Relaxed structures from a DFT study of these cases:
- the reaction La* + 3 F* + Hhfac(g) → La vacancy + LaF2(hfac)(g) + HF(g) at a top La atom (originally bonded to 9 F) on LaF3(0001)
- the reaction La(hfac)* + 2 F* → La vacancy + LaF2(hfac)(g) at a top La atom (originally bonded to 9 F) on LaF3(0001)
- the reaction La* + 3 F* → La vacancy + LaF3(g) at a top La atom (originally bonded to 9 F) on LaF3(0001)
- the etch reaction LaF3(s) + Hhfac(g) → LaF2(hfac)(g) + HF(g) of bulk LaF3 (P-3c1)
- a top La atom (originally bonded to 9 F) carrying 1 hfac (the surface has 1 F fewer) on LaF3(0001)
- the reaction La* + F* + Hhfac(g) → La(hfac)* + HF(g) at a top La atom (originally bonded to 9 F) on LaF3(0001)

They can include metastable forms and reference structures, such as a clean host or a free molecule. Learned potentials proposed many of the starting structures, and made any amorphous part.

A slab (C5F86HLa27O2), relaxed in r2SCAN+rVV10 with the first 24 atoms held:
121
Lattice="12.3864 0 0 6.1932 10.727 0 0 0 30" pbc="T T F"
F 9.851 0.834 6.003
F 6.738 0.966 6.004
F 1.99 1.778 6.003
F 3.66 4.408 6.004
F 12.938 4.535 6
F 8.18 5.353 6.004
F 9.845 7.982 6
F 6.738 8.114 6.003
F 14.376 8.937 6
F 10.323 3.577 6.57
F 16.513 7.152 6.57
F 10.322 10.725 6.57
F 0 0 7.025
F 6.193 3.575 7.03
F 12.386 7.151 7.018
La 8.314 2.275 7.205
La 4.007 2.389 7.205
La 12.455 2.486 7.204
La 14.505 5.848 7.205
La 10.198 5.968 7.205
La 6.259 6.062 7.205
La 8.312 9.424 7.204
La 16.392 9.543 7.204
La 12.455 9.638 7.205
F 8.256 0 8.011
F 2.066 3.577 8.005
F 8.257 7.149 8.008
F 2.267 0.9 8.432
F 5.832 1.156 8.414
F 10.475 1.521 8.416
F 8.478 4.471 8.417
F 12.03 4.735 8.41
F 4.276 5.102 8.416
F 14.653 8.052 8.408
F 5.833 8.307 8.407
F 10.474 8.664 8.406
F 8.115 2.135 9.607
F 12.683 2.4 9.612
F 3.981 2.643 9.607
F 14.304 5.71 9.605
F 6.483 5.956 9.6
F 10.189 6.205 9.606
F 8.118 9.27 9.602
F 12.665 9.531 9.617
F 16.37 9.782 9.601
F 4.116 0.007 10.361
F 10.331 3.569 10.402
F 16.514 7.151 10.371
La 6.179 1.149 10.843
La 10.285 1.21 10.84
La 12.385 4.729 10.838
La 4.092 4.793 10.84
La 8.302 4.786 10.844
La 6.19 8.293 10.821
La 10.282 8.374 10.828
La 14.497 8.364 10.832
La 2.108 1.225 10.873
F 6.191 3.578 10.881
F 12.389 7.162 10.89
F 6.203 10.723 10.854
F 2.067 3.581 11.321
F 8.259 7.154 11.277
F 14.444 10.725 11.287
F 5.909 5.999 12.048
F 4.225 2.104 12.061
F 12.153 2.382 12.069
F 8.422 2.61 12.066
F 10.437 5.704 12.06
F 14.618 6.18 12.055
F 16.638 9.294 12.053
F 12.042 9.604 12.085
F 8.449 9.781 12.061
F 6.553 8.327 13.241
F 14.257 8.641 13.234
F 10.163 0.909 13.256
F 6.513 1.205 13.263
F 3.997 4.492 13.277
F 12.703 4.773 13.26
F 8.098 5.08 13.257
F 10.125 8.052 13.266
F 1.93 1.429 13.406
F 10.321 3.566 13.643
F 16.498 7.182 13.622
F 4.093 0.023 13.801
La 4.149 2.324 14.525
La 8.379 2.39 14.472
La 12.3 2.486 14.463
La 10.269 5.834 14.466
La 14.559 5.995 14.459
La 6.092 6.066 14.453
La 16.463 9.434 14.462
La 8.364 9.49 14.452
La 12.311 9.625 14.487
F 6.231 3.605 14.651
F 12.369 7.145 14.696
F 6.212 10.715 14.669
F 14.466 10.725 15.045
F 14.437 3.587 15.052
F 8.243 7.133 15.071
F 14.889 8.029 15.648
F 5.625 8.106 15.644
F 5.746 0.907 15.684
F 10.391 1.767 15.67
F 8.77 4.394 15.673
F 11.827 4.514 15.678
F 4.155 5.495 15.661
F 10.369 8.916 15.695
O 2.548 0.849 16.062
O 4.326 2.984 16.904
F 7.677 9.392 17.111
C 2.364 0.854 17.325
F 12.471 0.277 17.525
C 7.516 10.559 17.798
C 3.846 2.692 18.001
C 2.91 1.673 18.288
F 5.521 4.061 18.983
F 7.576 10.265 19.09
C 4.294 3.585 19.179
H 2.613 1.523 19.314
F 3.45 4.627 19.281
F 4.278 2.931 20.351

A slab (C5F86HLa27O2), relaxed in r2SCAN+rVV10 with the first 24 atoms held:
121
Lattice="12.3864 0 0 6.1932 10.727 0 0 0 30" pbc="T T F"
F 9.851 0.834 6.003
F 6.738 0.966 6.004
F 1.99 1.778 6.003
F 3.66 4.408 6.004
F 12.938 4.535 6
F 8.18 5.353 6.004
F 9.845 7.982 6
F 6.738 8.114 6.003
F 14.376 8.937 6
F 10.323 3.577 6.57
F 16.513 7.152 6.57
F 10.322 10.725 6.57
F 0 0 7.025
F 6.193 3.575 7.03
F 12.386 7.151 7.018
La 8.314 2.275 7.205
La 4.007 2.389 7.205
La 12.455 2.486 7.204
La 14.505 5.848 7.205
La 10.198 5.968 7.205
La 6.259 6.062 7.205
La 8.312 9.424 7.204
La 16.392 9.543 7.204
La 12.455 9.638 7.205
F 8.256 0.002 8.022
F 2.069 3.577 8.021
F 8.255 7.148 8.021
F 2.281 0.91 8.43
F 5.838 1.139 8.408
F 10.458 1.528 8.415
F 8.491 4.479 8.414
F 12.034 4.722 8.407
F 4.261 5.109 8.404
F 14.662 8.062 8.403
F 5.834 8.292 8.414
F 10.461 8.671 8.406
F 8.08 2.171 9.606
F 12.67 2.356 9.605
F 4.045 2.652 9.606
F 14.278 5.747 9.603
F 6.466 5.898 9.601
F 10.225 6.216 9.606
F 8.088 9.299 9.601
F 12.656 9.495 9.619
F 16.398 9.795 9.599
F 4.115 0.005 10.332
F 4.133 7.158 10.344
F 10.335 3.566 10.376
La 6.17 1.149 10.832
La 10.289 1.213 10.842
La 12.381 4.729 10.834
La 4.109 4.809 10.82
La 8.304 4.766 10.844
La 6.189 8.301 10.841
La 10.284 8.383 10.842
La 14.498 8.351 10.83
La 2.098 1.197 10.872
F 6.19 3.572 11.014
F 12.386 7.161 11
F 6.192 10.72 10.957
F 2.081 3.575 11.284
F 8.257 7.144 11.277
F 14.439 10.724 11.278
F 5.923 6.076 12.043
F 14.669 6.137 12.049
F 16.577 9.266 12.047
F 4.162 2.05 12.058
F 12.17 2.436 12.057
F 8.487 2.554 12.055
F 10.373 5.672 12.055
F 8.482 9.738 12.054
F 12.049 9.685 12.086
F 4.154 4.467 13.237
F 12.666 4.853 13.241
F 14.209 8.569 13.228
F 10.284 0.909 13.266
F 6.437 1.348 13.278
F 8.012 4.906 13.261
F 10.246 8.054 13.261
F 6.463 8.444 13.281
F 1.881 1.331 13.406
F 10.34 3.577 13.638
F 16.477 7.152 13.623
F 4.094 0.014 13.815
La 4.196 2.313 14.449
La 6.068 6.037 14.448
La 8.383 2.447 14.465
La 12.288 2.457 14.454
La 10.319 5.842 14.458
La 14.541 6.002 14.456
La 16.483 9.415 14.457
La 8.354 9.511 14.526
La 12.301 9.608 14.489
F 12.39 7.142 14.788
F 8.261 0.022 14.943
F 12.383 0.003 14.865
F 2.094 3.563 14.879
F 6.218 3.598 14.894
F 8.247 7.089 14.882
F 4.114 5.38 15.646
F 14.894 8.047 15.643
F 5.686 0.91 15.709
F 10.351 1.821 15.682
F 8.835 4.433 15.683
F 11.903 4.494 15.66
F 5.52 7.995 15.665
F 10.409 8.874 15.692
O 2.621 0.933 16.08
O 7.77 9.112 16.888
F 3.995 2.947 17.102
C 2.514 1.102 17.338
F 1.947 3.371 17.699
C 2.947 2.488 17.842
C 7.732 9.678 17.983
C 2.001 0.247 18.291
F 7.239 7.571 18.962
F 3.332 2.502 19.113
C 7.053 8.879 19.116
F 5.731 9.123 19.085
H 1.962 0.583 19.316
F 7.504 9.228 20.331

A slab (C5F86HLa27O2), relaxed in r2SCAN+rVV10 with the first 24 atoms held:
121
Lattice="12.3864 0 0 6.1932 10.727 0 0 0 30" pbc="T T F"
F 9.851 0.834 6.003
F 6.738 0.966 6.004
F 1.99 1.778 6.003
F 3.66 4.408 6.004
F 12.938 4.535 6
F 8.18 5.353 6.004
F 9.845 7.982 6
F 6.738 8.114 6.003
F 14.376 8.937 6
F 10.323 3.577 6.57
F 16.513 7.152 6.57
F 10.322 10.725 6.57
F 0 0 7.025
F 6.193 3.575 7.03
F 12.386 7.151 7.018
La 8.314 2.275 7.205
La 4.007 2.389 7.205
La 12.455 2.486 7.204
La 14.505 5.848 7.205
La 10.198 5.968 7.205
La 6.259 6.062 7.205
La 8.312 9.424 7.204
La 16.392 9.543 7.204
La 12.455 9.638 7.205
F 2.064 3.577 8.022
F 8.257 7.152 8.023
F 14.451 10.725 8.022
F 2.283 0.906 8.408
F 5.84 1.142 8.431
F 10.457 1.525 8.41
F 8.483 4.482 8.415
F 12.024 4.713 8.41
F 4.261 5.106 8.414
F 14.675 8.06 8.4
F 5.84 8.298 8.405
F 10.455 8.671 8.405
F 8.088 2.156 9.608
F 12.659 2.34 9.606
F 4.015 2.649 9.602
F 14.261 5.754 9.601
F 6.474 5.924 9.599
F 10.227 6.218 9.605
F 8.088 9.32 9.617
F 12.66 9.473 9.605
F 16.416 9.792 9.602
F 4.139 0.007 10.331
F 4.132 7.146 10.342
F 10.308 3.568 10.376
La 2.117 1.204 10.843
La 10.29 1.215 10.836
La 12.363 4.727 10.843
La 4.096 4.794 10.839
La 8.292 4.782 10.842
La 6.176 8.299 10.831
La 14.496 8.34 10.819
La 10.296 8.382 10.831
La 6.178 1.161 10.873
F 6.187 3.579 10.969
F 12.384 7.155 11.013
F 6.201 10.722 10.999
F 14.445 3.58 11.277
F 8.26 7.161 11.276
F 14.441 10.713 11.284
F 5.93 6.046 12.045
F 14.687 6.134 12.041
F 16.556 9.256 12.048
F 4.188 2.083 12.055
F 8.414 2.541 12.061
F 12.114 2.485 12.055
F 10.351 5.675 12.053
F 8.555 9.747 12.082
F 12.082 9.673 12.055
F 10.267 0.904 13.245
F 6.5 8.451 13.231
F 14.175 8.467 13.237
F 1.843 1.387 13.262
F 4.088 4.481 13.272
F 8.029 4.939 13.264
F 12.624 4.919 13.257
F 10.339 8.056 13.277
F 6.407 1.28 13.41
F 10.314 3.558 13.64
F 4.148 7.179 13.624
F 4.158 0.028 13.809
La 14.577 6.028 14.446
La 12.291 9.518 14.445
La 4.063 2.318 14.527
La 8.37 2.43 14.461
La 12.284 2.44 14.46
La 10.315 5.819 14.462
La 6.105 6.041 14.455
La 16.511 9.429 14.456
La 8.364 9.578 14.485
F 18.569 10.725 14.808
F 6.198 3.575 14.866
F 14.398 3.614 14.861
F 8.274 7.14 14.934
F 12.392 7.123 14.897
F 14.43 10.703 14.877
F 14.997 8.042 15.647
F 5.709 8.093 15.647
F 2.485 0.85 15.695
F 10.325 1.753 15.665
F 8.786 4.433 15.68
F 11.811 4.435 15.68
F 4.16 5.494 15.655
F 10.329 8.934 15.709
O 5.677 0.845 16.084
O 3.925 2.98 16.905
F 12.926 9.339 17.089
C 5.771 0.769 17.354
F 8.041 0.232 17.711
C 12.992 10.469 17.849
C 4.258 2.576 18.022
C 5.138 1.516 18.323
F 2.484 3.871 18.921
F 12.83 10.097 19.112
C 3.684 3.375 19.212
H 5.339 1.289 19.358
F 4.506 4.4 19.494
F 3.571 2.626 20.319

A slab (C5F86HLa27O2), relaxed in r2SCAN+rVV10 with the first 24 atoms held:
121
Lattice="12.3864 0 0 6.1932 10.727 0 0 0 30" pbc="T T F"
F 9.851 0.834 6.003
F 6.738 0.966 6.004
F 1.99 1.778 6.003
F 3.66 4.408 6.004
F 12.938 4.535 6
F 8.18 5.353 6.004
F 9.845 7.982 6
F 6.738 8.114 6.003
F 14.376 8.937 6
F 10.323 3.577 6.57
F 16.513 7.152 6.57
F 10.322 10.725 6.57
F 0 0 7.025
F 6.193 3.575 7.03
F 12.386 7.151 7.018
La 8.314 2.275 7.205
La 4.007 2.389 7.205
La 12.455 2.486 7.204
La 14.505 5.848 7.205
La 10.198 5.968 7.205
La 6.259 6.062 7.205
La 8.312 9.424 7.204
La 16.392 9.543 7.204
La 12.455 9.638 7.205
F 14.448 3.584 8.004
F 8.263 7.153 8.012
F 14.447 10.72 8.011
F 2.247 0.895 8.42
F 5.852 1.172 8.434
F 10.484 1.502 8.409
F 8.475 4.473 8.417
F 12.022 4.718 8.418
F 4.273 5.091 8.391
F 14.658 8.051 8.401
F 5.855 8.332 8.397
F 10.465 8.667 8.402
F 8.18 2.109 9.613
F 12.659 2.4 9.625
F 3.912 2.616 9.599
F 14.288 5.735 9.608
F 6.477 6.01 9.585
F 10.227 6.193 9.608
F 8.149 9.296 9.645
F 12.641 9.491 9.615
F 16.371 9.758 9.606
F 4.142 7.134 10.345
F 4.14 0.038 10.365
F 10.3 3.542 10.471
F 6.173 3.584 10.583
La 10.303 1.179 10.831
La 4.084 4.776 10.787
La 8.272 4.787 10.832
La 6.194 8.28 10.811
La 14.505 8.342 10.812
La 10.292 8.392 10.822
F 6.213 10.697 10.77
La 2.105 1.22 10.876
La 6.213 1.183 10.857
La 12.367 4.717 10.855
F 12.389 7.166 10.963
F 8.297 7.157 11.186
F 14.419 10.69 11.219
F 14.434 3.589 11.276
F 5.931 5.869 12.041
F 4.344 2.17 12.069
F 12.126 2.333 12.103
F 8.16 2.656 12.097
F 10.47 5.667 12.072
F 14.649 6.228 12.053
F 16.629 9.206 12.07
F 12.012 9.659 12.085
F 8.596 9.861 12.179
F 9.735 0.805 13.132
F 6.821 8.101 13.133
F 3.819 4.532 13.168
F 8.221 5.261 13.207
F 2.079 1.667 13.331
F 12.692 4.799 13.313
F 10.304 8.069 13.329
F 14.232 8.551 13.295
F 6.41 1.086 13.463
F 10.29 3.407 13.728
F 18.476 10.639 13.724
F 4.274 7.187 13.768
F 6.281 3.676 14.165
F 4.061 0.194 14.263
La 14.643 6.019 14.436
La 6.297 6.096 14.438
La 12.193 9.466 14.423
La 8.318 2.277 14.508
La 12.422 2.344 14.524
La 4.173 2.569 14.493
La 10.328 5.722 14.465
La 16.438 9.542 14.485
La 8.213 9.527 14.569
F 12.423 7.072 14.84
F 14.456 3.686 15.103
F 8.379 7.128 15.172
F 14.256 10.585 15.161
F 10.51 1.183 15.485
F 5.99 8.469 15.509
F 8.593 4.383 15.599
F 4.395 5.122 15.56
F 1.261 0.653 15.736
F 11.702 4.311 15.747
F 15.105 7.92 15.733
F 10.392 8.949 15.802
O 6.223 1.822 16.156
O 3.499 1.83 16.741
C 6.256 1.347 17.33
F 8.57 1.889 17.27
C 3.867 1.16 17.718
C 7.648 1.198 17.976
F 8.57 10.084 18.019
F 14.231 10.645 18.016
C 5.194 0.921 18.11
C 2.739 0.536 18.567
F 1.67 1.323 18.612
H 5.395 0.451 19.06
F 7.668 1.671 19.223
F 3.13 0.286 19.826

A molecule (C5F8HLaO2), relaxed in r2SCAN+rVV10:
17
C5F8HLaO2
La 2.492 -1.597 0.443
F 3.87 -1.919 -1.105
F 2.941 -2.427 2.316
O 1.534 0.634 0.512
C 0.408 1.139 0.276
C 0.357 2.663 0.486
F 0.668 2.956 1.755
F 1.253 3.261 -0.31
F -0.845 3.188 0.223
C -0.751 0.482 -0.138
C -0.787 -0.898 -0.347
C -2.11 -1.543 -0.796
F -1.934 -2.177 -1.962
F -3.099 -0.655 -0.953
F -2.504 -2.446 0.112
O 0.155 -1.719 -0.208
H -1.648 1.057 -0.301
